Relaxed surfaces of Pd6ScZr (Fm-3m)

Miller indices refer to the conventional cell with roughly a = 8.0 Å. A slab's termination, or an adsorbate's site, needn't be the most stable one. Unless it was free, the lattice is the bulk crystal's, which may come from another functional.

A (111) slab (18 Pd, 3 Sc and 3 Zr atoms), relaxed in r2SCAN with the first 8 atoms held:
24
Lattice="5.6342 0 0 -2.8171 4.8794 0 0 0 26.5008" pbc="T T F"
Pd 1.409 0.813 12.1
Pd 4.226 0.813 12.1
Sc 0 3.253 12.1
Pd 2.817 3.253 12.1
Zr 0 0 14.4
Pd 2.817 0 14.4
Pd -1.409 2.44 14.4
Pd 1.409 2.44 14.4
Pd 2.817 0.005 7.523
Pd 1.413 2.437 7.523
Pd 4.221 2.437 7.523
Sc 0 0 7.617
Zr 2.817 1.626 9.728
Pd 0 1.625 9.808
Pd -1.41 4.067 9.808
Pd 1.41 4.067 9.808
Pd 0 1.63 16.703
Pd -1.405 4.064 16.703
Pd 1.405 4.064 16.703
Sc 2.817 1.626 16.755
Zr 0 3.253 18.892
Pd 1.419 0.819 18.983
Pd 4.216 0.819 18.983
Pd 2.817 3.241 18.983

A (110) slab (24 Pd, 4 Sc and 4 Zr atoms), relaxed in r2SCAN:
32
Lattice="5.6342 0 0 0 7.968 0 0 0 26.2685" pbc="T T F"
Pd 1.432 1.97 7.641
Pd 4.202 1.97 7.641
Zr 2.817 0.078 9.011
Sc 2.817 3.934 9.001
Pd 0 4.004 8.97
Pd 0 7.936 8.956
Pd 1.426 5.981 10.241
Pd 4.208 5.981 10.241
Pd 1.406 1.992 10.35
Pd 4.228 1.992 10.35
Zr 0 4.031 11.704
Pd 2.817 4.005 11.731
Sc 0 7.935 11.713
Pd 2.817 7.949 11.726
Pd 1.407 1.994 13.129
Pd 4.228 1.994 13.129
Pd 1.411 5.978 13.139
Pd 4.224 5.978 13.139
Pd 0 0.021 14.538
Pd 0 3.965 14.542
Zr 2.817 0.047 14.565
Sc 2.817 3.951 14.555
Pd 1.411 5.976 15.918
Pd 4.223 5.976 15.918
Pd 1.391 1.997 16.027
Pd 4.243 1.997 16.027
Pd 2.817 0.02 17.299
Pd 2.817 3.952 17.312
Zr 0 4.062 17.258
Sc 0 7.918 17.267
Pd 1.385 5.954 18.628
Pd 4.249 5.954 18.628

A (331) slab (36 Pd, 6 Sc and 6 Zr atoms), relaxed in r2SCAN with the first 24 atoms held:
48
Lattice="5.6342 0 0 2.8171 12.2795 0 0 0 26.8819" pbc="T T F"
Pd 2.817 5.17 11.156
Zr 5.634 5.17 11.156
Pd 4.226 11.31 11.156
Pd 7.043 11.31 11.156
Pd 2.817 1.293 12.07
Sc 5.634 1.293 12.07
Pd 4.226 7.432 12.07
Pd 7.043 7.432 12.07
Pd 1.409 3.555 12.984
Pd 4.226 3.555 12.984
Zr 2.817 9.694 12.984
Pd 5.634 9.694 12.984
Sc 2.817 5.817 13.898
Pd 5.634 5.817 13.898
Pd 4.226 11.956 13.898
Pd 7.043 11.956 13.898
Zr 2.817 1.939 14.812
Pd 5.634 1.939 14.812
Pd 4.226 8.079 14.812
Pd 7.043 8.079 14.812
Pd 1.409 4.201 15.726
Pd 4.226 4.201 15.726
Pd 2.817 10.341 15.726
Sc 5.634 10.341 15.726
Pd 1.434 2.254 7.657
Pd 4.201 2.254 7.657
Sc 2.817 4.486 8.53
Pd 5.634 4.542 8.48
Pd 5.634 0.6 9.4
Zr 2.817 0.713 9.423
Pd 4.236 6.774 9.372
Pd 7.033 6.774 9.372
Pd 1.408 2.9 10.269
Pd 4.227 2.9 10.269
Sc 5.634 9.037 10.335
Pd 2.817 9.074 10.3
Zr 5.634 6.489 16.534
Pd 1.407 0.319 16.612
Pd 4.227 0.319 16.612
Pd 2.817 6.43 16.597
Sc 5.634 2.53 17.467
Pd 2.817 2.592 17.472
Pd 4.239 8.715 17.52
Pd 7.029 8.715 17.52
Zr 2.817 11.016 18.337
Pd 5.634 10.927 18.409
Pd 1.385 0.9 19.237
Pd 4.25 0.9 19.237

A (100) slab (18 Pd, 3 Sc and 3 Zr atoms), relaxed in r2SCAN with the first 8 atoms held:
24
Lattice="5.6342 0 0 0 5.6342 0 0 0 24.96" pbc="T T F"
Pd 1.409 1.409 11.484
Pd 4.226 1.409 11.484
Pd 1.409 4.226 11.484
Pd 4.226 4.226 11.484
Zr 0 0 13.476
Pd 2.817 0 13.476
Pd 0 2.817 13.476
Sc 2.817 2.817 13.476
Pd 1.408 1.408 7.559
Pd 4.226 1.408 7.559
Pd 1.408 4.226 7.559
Pd 4.226 4.226 7.559
Zr 2.817 2.817 9.416
Sc 0 0 9.459
Pd 2.817 0 9.483
Pd 0 2.817 9.483
Pd 1.408 1.408 15.499
Pd 4.226 1.408 15.499
Pd 1.408 4.226 15.499
Pd 4.226 4.226 15.499
Sc 0 0 17.404
Pd 2.817 0 17.435
Pd 0 2.817 17.435
Zr 2.817 2.817 17.367
